Relaxed surfaces of KRbTe2Ta2O12 (Imm2)

Miller indices refer to the conventional cell with roughly a = 7.3 Å, b = 7.2 Å, c = 10.3 Å. A slab's termination, or an adsorbate's site, needn't be the most stable one. Unless it was free, the lattice is the bulk crystal's, which may come from another functional.

A (011) slab (4 K, 48 O, 4 Rb, 8 Ta and 8 Te atoms), relaxed in r2SCAN with the first 18 atoms held:
72
Lattice="7.2652 0 0 -0.1085 12.6457 0 0 0 27.7033" pbc="T T F"
O 3.06 1.784 12.797
O 5.858 1.829 12.811
O 4.477 4.197 12.811
O 6.638 8.107 12.797
O 2.171 8.152 12.811
O 0.79 10.52 12.811
Rb 0.845 4.729 13.098
Rb 4.424 11.052 13.098
Te 4.472 2.608 13.852
Te 0.785 8.93 13.852
K 0.815 0.475 14.62
K 4.394 6.798 14.62
O 4.467 1.022 14.895
O 3.089 3.385 14.895
O 5.88 3.429 14.909
O 0.781 7.344 14.895
O 6.668 9.708 14.895
O 2.194 9.752 14.909
Te 0.857 0.498 8.055
O 2.332 1.27 8.934
O 6.71 1.355 8.879
O 4.514 5.118 8.902
O 0.708 11.484 8.877
O 5.226 7.992 9.139
O 3.807 8.009 9.263
K 4.344 10.85 9.417
K 0.75 4.861 9.469
O 3.032 3.336 10.438
O 0.669 7.474 10.372
O 4.473 0.98 10.509
O 5.92 3.437 10.55
O 2.117 9.765 10.478
Ta 4.428 4.788 10.613
O 6.525 9.798 10.625
Te 2.716 1.569 10.906
Ta 6.292 1.647 10.929
Ta 2.645 7.917 10.91
Ta 0.736 11.031 10.93
Te 6.151 7.933 10.952
O 2.906 6.022 11.054
O 0.92 2.093 11.218
O 5.824 6.098 11.248
O 2.186 12.386 11.21
O 6.674 12.392 11.194
O 4.409 8.426 11.65
O 0.849 3.084 16.057
O 6.707 5.431 16.44
O 4.336 9.441 16.481
O 2.959 11.795 16.491
O 5.741 11.79 16.514
O 2.352 5.514 16.618
Te 6.374 3.598 16.749
Ta 4.518 0.509 16.768
Ta 2.615 3.62 16.79
Ta 6.231 9.885 16.77
Te 2.54 9.965 16.794
O 5.989 1.739 17.085
Ta 0.835 6.744 17.074
O 6.613 8.1 17.148
O 3.148 1.774 17.233
O 0.783 10.546 17.198
O 4.59 4.056 17.332
O 2.222 8.201 17.265
O 1.452 3.566 18.438
Rb 0.903 0.612 18.484
Rb 4.519 6.689 18.488
O 0.033 3.557 18.565
O 4.55 0.051 18.835
O 0.748 6.418 18.79
O 5.811 10.171 18.831
O 2.923 10.265 18.773
Te 4.4 11.035 19.649

A (101) slab (2 K, 24 O, 2 Rb, 4 Ta and 4 Te atoms), relaxed in r2SCAN with the first 15 atoms held:
36
Lattice="7.2093 0 0 3.6046 6.3079 0 0 0 28.1937" pbc="T T F"
O 2.196 0.229 12.044
O 5.014 0.229 12.044
O 3.605 2.633 12.077
K 7.209 3.181 12.468
Ta 3.605 1.029 13.181
Rb 3.605 5.208 13.912
O 2.192 1.832 14.317
O 5.018 1.832 14.317
O 7.209 5.728 14.282
O 7.209 1.468 15.741
O 5.8 3.878 15.778
O 8.618 3.878 15.778
Te 1.802 2.061 16.163
Te 5.407 2.061 16.163
Ta 7.209 5.213 16.163
Rb 7.209 3.573 8.153
O 5.059 6.002 8.346
O 9.359 6.002 8.346
O 2.21 1.936 9.811
O 5 1.936 9.811
O 7.209 5.738 9.954
Te 1.773 0.052 10.085
Te 5.436 0.052 10.085
Ta 3.605 3.181 10.349
O 4.977 4.513 10.582
O 9.442 4.513 10.582
O 7.209 0.669 10.693
O 2.173 0.221 16.541
O 5.036 0.221 16.541
O 3.605 2.68 16.58
K 3.605 5.241 17.701
O 1.488 2.242 18.077
O 5.721 2.242 18.077
O 7.209 4.815 18.141
Ta 7.209 3.112 18.901
O 7.209 3.073 20.634

A (013) slab (4 K, 48 O, 4 Rb, 8 Ta and 8 Te atoms), relaxed in r2SCAN with the first 29 atoms held:
72
Lattice="7.3192 0 0 -3.6596 11.9724 0 0 0 27.5806" pbc="T T F"
O 3.66 11.659 11.539
Te 0 1.629 11.651
Ta -1.83 7.615 11.65
Ta 1.83 7.615 11.65
O 0 3.568 11.768
Rb 0 11.433 12.014
O -1.371 5.775 12.23
O 1.371 5.775 12.23
O 3.66 7.329 12.252
O 1.368 1.444 12.955
O 5.951 1.444 12.955
Te 0 4.884 13.198
O -1.371 8.328 13.443
O 1.371 8.328 13.443
O 3.66 2.443 14.138
O 1.368 3.99 14.164
O 5.951 3.99 14.164
K 3.66 10.297 14.406
O 0 6.198 14.633
Ta 1.829 2.154 14.744
Ta 5.49 2.154 14.744
Te 0 8.14 14.745
O 0 10.08 14.862
Rb 3.66 5.973 15.107
O 2.289 0.314 15.324
O 5.03 0.314 15.324
O 0 1.869 15.346
O -1.368 7.956 16.049
O 1.368 7.956 16.049
O 3.66 6.405 7.072
O 0 1.159 7.747
O 2.001 3.078 7.992
O 5.318 3.078 7.992
O 3.66 0.772 8.294
Ta 1.778 1.414 8.489
Ta 5.541 1.414 8.489
O 3.66 9.016 8.475
Te 3.66 7.167 8.668
K 0 9.839 8.821
Rb 0 4.768 9.031
O -2.222 11.258 9.121
O 2.222 11.258 9.121
O 2.216 6.739 9.738
O 5.103 6.739 9.738
Te 3.66 10.462 9.998
O 1.384 1.821 10.322
O 5.935 1.821 10.322
O -2.341 9.339 10.88
O 2.341 9.339 10.88
O 0 7.883 10.998
K 3.66 3.91 11.995
Te 0 11.437 16.343
O 2.347 2.86 16.428
O 4.972 2.86 16.428
O 3.66 8.658 17.017
O -1.409 10.506 17.226
O 1.409 10.506 17.226
O 3.66 4.801 17.62
O 3.66 0.769 17.741
K 0 4.027 17.767
Ta -1.859 8.693 17.838
Ta 1.859 8.693 17.838
Te 3.66 2.751 17.914
O 0 8.538 18.45
Rb 0 0.392 18.641
O 2.201 6.853 18.641
O 5.118 6.853 18.641
O 2.226 2.894 19.046
O 5.094 2.894 19.046
Te 3.66 5.812 19.191
O 2.948 9.521 19.296
O 4.371 9.521 19.296

A (211) slab (4 K, 48 O, 4 Rb, 8 Ta and 8 Te atoms), relaxed in r2SCAN with the first 28 atoms held:
72
Lattice="7.2652 0 0 -3.5755 11.9978 0 0 0 28.2952" pbc="T T F"
O -1.296 4.959 12.171
O 3.171 4.965 12.217
O 1.022 6.496 12.161
Rb -2.62 10.628 12.376
O 4.579 2.764 12.591
Ta 4.583 0.793 12.773
Ta -0.837 6.791 12.773
Te 2.795 6.791 12.773
O 1.011 10.815 12.951
K 0.927 2.937 13.178
O 2.415 8.613 13.331
O 4.567 7.088 13.39
O -0.376 8.619 13.377
O 5.98 0.938 14.125
O 3.185 0.947 14.17
Te 1.006 9.507 14.328
O -0.386 6.082 14.53
O 2.4 6.072 14.486
O -0.406 10.397 15.328
O 2.392 10.391 15.281
O -2.555 11.928 15.271
Rb 4.643 4.062 15.487
O 1.002 8.196 15.702
Te 2.793 0.225 15.884
Ta 6.427 0.226 15.884
Ta 1.006 6.225 15.883
O 1.01 4.249 16.061
K 4.615 8.369 16.288
Rb -0.676 4.631 7.818
O -0.364 1.837 7.992
O -1.445 7.216 8.221
Te -2.808 10.404 8.379
O 2.071 0.038 8.648
O 3.425 8.693 8.686
O 4.543 1.001 9.234
O 3.162 11.334 9.455
Te 6.403 1.317 9.643
Ta 4.764 7.541 9.613
O 4.555 5.487 9.837
O -1.801 9.604 9.756
Ta 2.728 1.261 9.877
K 1.028 8.971 10.042
O 3.161 3.16 10.245
O 5.952 3.177 10.204
O 0.861 1.635 10.481
Te 4.565 4.122 11.143
O -1.224 7.535 11.082
O 3.215 7.564 11.125
O 5.91 0.685 11.439
O 3.089 0.482 11.529
O 2.512 2.042 16.484
O 4.609 0.506 16.551
O -0.187 1.842 16.898
O 2.657 6.396 17.009
Te 1.239 3.021 17.55
O -0.256 6.542 17.498
O -1.186 11.465 17.602
O 3.261 11.103 17.748
O 2.675 3.944 18.265
O 4.935 5.184 18.64
O -0.173 3.821 18.671
Ta 3.143 6.054 18.749
Rb 1.111 9.336 18.74
K 4.703 2.225 18.791
O 2.759 11.781 18.979
Ta -2.505 11.91 18.955
O 1.452 1.771 19.053
Te -0.504 5.658 19.148
O 3.623 7.717 19.124
O 1.366 5.986 19.556
O -1.856 11.098 20.339
O -1.025 6.297 20.726
